Relaxed structures: I-42d SiO2(100) on P-4m2 InGaP2(100) [zincblende (110)]

2 cells of SiO2(100) on 3 of InGaP2(100), with [001] along [011]; the film is strained by +0.4% and −4.7% in the plane and +1.3% along its normal. The learned potential PET-MAD placed the film on the substrate, for up to three pairs of terminations. DFT then relaxed up to 6 Å on each side of the interface, with the rest of the substrate held and the rest of the film rigid, and the same atoms of each slab alone.

The strained slab of I-42d SiO2(100) alone (64 O and 32 Si atoms), relaxed in r2SCAN+rVV10:
96
Lattice="3.9847 5.7092 0 -7.9693 5.7092 0 0 0 33.6" pbc="T T F"
O -1.072 4.875 7.042
O -5.014 7.667 7.067
Si -0.48 6.073 7.74
O 1.101 6.537 7.722
Si -4.456 8.899 7.737
O -2.882 9.386 7.715
O 2.599 4.345 8.399
O -1.37 7.219 8.45
Si 1.855 5.678 8.872
Si -2.131 8.554 8.885
O 0.381 5.232 9.618
O -3.61 8.114 9.627
O -1.015 0.845 9.657
O -5.014 3.741 9.664
O -2.25 4.322 9.982
O -6.232 7.174 9.985
Si 0.202 1.452 10.558
Si -3.782 4.323 10.562
Si -0.731 4.446 10.569
Si -4.716 7.311 10.573
O -0.168 2.983 10.904
O -4.133 5.857 10.913
O 0.226 0.575 11.923
O -3.763 3.436 11.921
O -0.809 5.332 11.924
O -4.801 8.194 11.929
O 1.698 5.817 12.491
O -2.287 8.668 12.491
Si 0.199 5.814 13.094
Si 3.198 5.818 13.094
Si -3.786 8.669 13.094
Si -0.786 8.673 13.094
O -0.299 7.242 13.647
O -4.283 10.097 13.647
O -0.765 1.129 14.341
O -4.75 3.983 14.341
O 0.178 4.794 14.342
O -3.806 7.649 14.342
O -2.286 4.394 14.983
O -6.271 7.248 14.983
Si 0.199 1.532 15.568
Si -3.786 4.387 15.568
Si -0.786 4.391 15.568
Si -4.771 7.245 15.568
O -0.299 2.96 16.121
O -4.283 5.815 16.121
O 0.178 0.512 16.816
O -3.806 3.367 16.816
O -0.765 5.411 16.815
O -4.75 8.265 16.815
O 1.698 5.821 17.457
O -2.286 8.676 17.457
Si 0.199 5.814 18.041
Si 3.198 5.818 18.041
Si -3.786 8.669 18.041
Si -0.786 8.673 18.041
O -0.299 7.242 18.595
O -4.283 10.097 18.595
O -0.765 1.129 19.289
O -4.75 3.983 19.289
O 0.178 4.794 19.289
O -3.806 7.649 19.289
O -2.286 4.394 19.931
O -6.271 7.248 19.931
Si 0.199 1.532 20.515
Si -3.786 4.387 20.515
Si -0.786 4.391 20.515
Si -4.771 7.245 20.515
O -0.299 2.96 21.069
O -4.283 5.815 21.069
O 0.172 0.498 21.756
O -3.813 3.353 21.756
O -0.763 5.409 21.773
O -4.747 8.263 21.773
O 1.684 5.954 22.482
O -2.3 8.809 22.482
Si 0.168 5.885 22.992
Si 3.204 5.904 23.026
Si -3.816 8.74 22.992
Si -0.781 8.758 23.026
O -0.391 7.277 23.564
O -4.375 10.132 23.564
O -0.626 1.304 24.188
O -4.611 4.158 24.188
O 0.181 4.749 24.195
O -3.803 7.604 24.195
O -2.249 4.498 25.13
O -6.233 7.353 25.13
Si -0.79 3.971 25.164
Si -4.774 6.826 25.164
Si 0.156 1.282 25.668
Si -3.829 4.137 25.668
O -0.256 2.87 26.132
O -4.24 5.725 26.132
O 0.029 0.085 26.589
O -3.956 2.94 26.589

The interface (18 Ga, 18 In, 64 O, 36 P and 32 Si atoms), relaxed in r2SCAN+rVV10:
168
Lattice="3.9847 5.7092 0 -7.9693 5.7092 0 0 0 56" pbc="T T F"
P -0.005 1.449 6.574
P -3.989 7.159 6.574
P -0.005 7.159 6.574
Ga -1.996 2.497 7.268
Ga -5.981 8.206 7.268
Ga -1.996 8.206 7.268
In 0.002 0.016 8.711
In -3.983 5.725 8.711
In 0.002 5.725 8.711
P -1.992 4.179 8.885
P 1.992 4.179 8.885
P -1.992 9.888 8.885
P 0.002 1.523 10.794
P -3.983 7.232 10.794
P 0.002 7.232 10.794
Ga -1.99 2.837 10.859
Ga -5.975 8.547 10.859
Ga -1.99 8.547 10.859
In 0 0 12.817
P -1.992 4.161 12.817
P 1.992 4.161 12.817
In -3.985 5.709 12.817
In 0 5.709 12.817
P -1.992 9.87 12.817
P 0 1.548 14.81
Ga -1.992 2.855 14.81
Ga 1.992 2.855 14.81
P -3.985 7.257 14.81
P 0 7.257 14.81
Ga -1.992 8.564 14.81
In 0 0 16.802
P -1.992 4.161 16.802
P 1.992 4.161 16.802
In -3.985 5.709 16.802
In 0 5.709 16.802
P -1.992 9.87 16.802
P 0 1.548 18.794
Ga -1.992 2.855 18.794
Ga 1.992 2.855 18.794
P -3.985 7.257 18.794
P 0 7.257 18.794
Ga -1.992 8.564 18.794
In 0 0 20.787
P -1.992 4.161 20.787
P 1.992 4.161 20.787
In -3.985 5.709 20.787
In 0 5.709 20.787
P -1.992 9.87 20.787
P 0 1.548 22.779
Ga -1.992 2.855 22.779
Ga 1.992 2.855 22.779
P -3.985 7.257 22.779
P 0 7.257 22.779
Ga -1.992 8.564 22.779
P -2.017 9.877 24.736
P 1.975 4.133 24.753
P -1.951 4.185 24.807
In -3.973 5.674 24.77
In 0.047 5.749 24.799
In 3.93 5.728 24.773
Ga -1.979 8.455 26.618
Ga 1.961 2.815 26.726
P -4.016 7.226 26.749
P -0.076 1.56 26.796
P 0.082 7.299 26.817
Ga -1.996 3.002 26.893
In -4.184 11.045 28.411
P -1.942 9.84 28.471
In 0.399 5.618 28.688
P 1.974 3.696 28.854
P -1.969 4.695 28.869
In -4.21 6.117 29.006
O 1.87 6.679 29.785
O -2.121 8.775 29.772
O 0.393 0.651 30.406
O -3.695 3.225 30.74
Si -2.195 3.803 30.898
Si -1.103 1.129 30.99
Si -5.988 6.372 30.97
Si -1.252 9.132 31.121
O -1.097 2.708 31.401
O -5.683 4.895 31.634
O -2.289 4.874 32.128
O -6.202 7.402 32.206
O 2.601 5.922 32.294
O -1.45 8.105 32.326
O 0.054 5.556 32.898
O -3.899 8.293 32.901
Si -1.438 5.274 33.448
Si 1.573 5.378 33.406
Si -5.415 8.125 33.403
Si -2.467 8.01 33.565
O 1.881 3.831 33.745
O -2.198 6.529 34.147
O -1.341 4.188 34.651
O -5.325 7.201 34.728
O -2.274 9.094 34.736
O 1.687 6.238 34.762
O 0.202 0.97 35.34
O -3.784 3.841 35.345
Si -1.296 0.979 35.93
Si -5.28 3.834 35.93
Si -2.281 3.838 35.93
Si -6.265 6.692 35.93
O -1.793 2.407 36.483
O -5.778 5.261 36.483
O -2.26 4.858 37.177
O 2.668 5.669 37.178
O -6.244 7.712 37.177
O -1.316 8.523 37.178
O 0.204 5.268 37.819
O -3.781 8.123 37.819
Si -1.296 5.261 38.404
Si 1.704 5.265 38.404
Si -5.28 8.116 38.404
Si -2.281 8.12 38.404
O 2.192 3.834 38.957
O -1.793 6.689 38.957
O -1.316 4.241 39.651
O 1.725 6.285 39.651
O -5.301 7.096 39.651
O -2.26 9.14 39.651
O 0.204 0.986 40.293
O -3.781 3.841 40.293
Si -1.296 0.979 40.877
Si -5.28 3.834 40.877
Si -2.281 3.838 40.877
Si -6.265 6.692 40.877
O -1.793 2.407 41.431
O -5.778 5.261 41.431
O -2.26 4.858 42.125
O 2.668 5.669 42.125
O -6.244 7.712 42.125
O -1.316 8.523 42.125
O 0.204 5.268 42.767
O -3.781 8.123 42.767
Si -1.296 5.261 43.351
Si 1.704 5.265 43.351
Si -5.28 8.116 43.351
Si -2.281 8.12 43.351
O 2.192 3.834 43.905
O -1.793 6.689 43.905
O -1.322 4.227 44.592
O 1.727 6.283 44.609
O -5.307 7.082 44.592
O -2.257 9.138 44.609
O 0.19 1.119 45.318
O -3.795 3.974 45.318
Si -1.326 1.05 45.828
Si -5.311 3.905 45.828
Si -2.275 3.923 45.862
Si -6.26 6.778 45.862
O -1.885 2.442 46.4
O -5.87 5.297 46.4
O -2.121 5.032 47.024
O 2.672 5.623 47.031
O -6.106 7.887 47.024
O -1.313 8.478 47.031
Si 1.701 4.845 48
O 0.242 5.372 47.966
Si -2.284 7.7 48
O -3.743 8.227 47.966
Si -1.339 5.011 48.504
Si -5.323 7.866 48.504
O 2.234 3.745 48.968
O -1.75 6.599 48.968
O -1.465 3.814 49.425
O -5.45 6.669 49.425
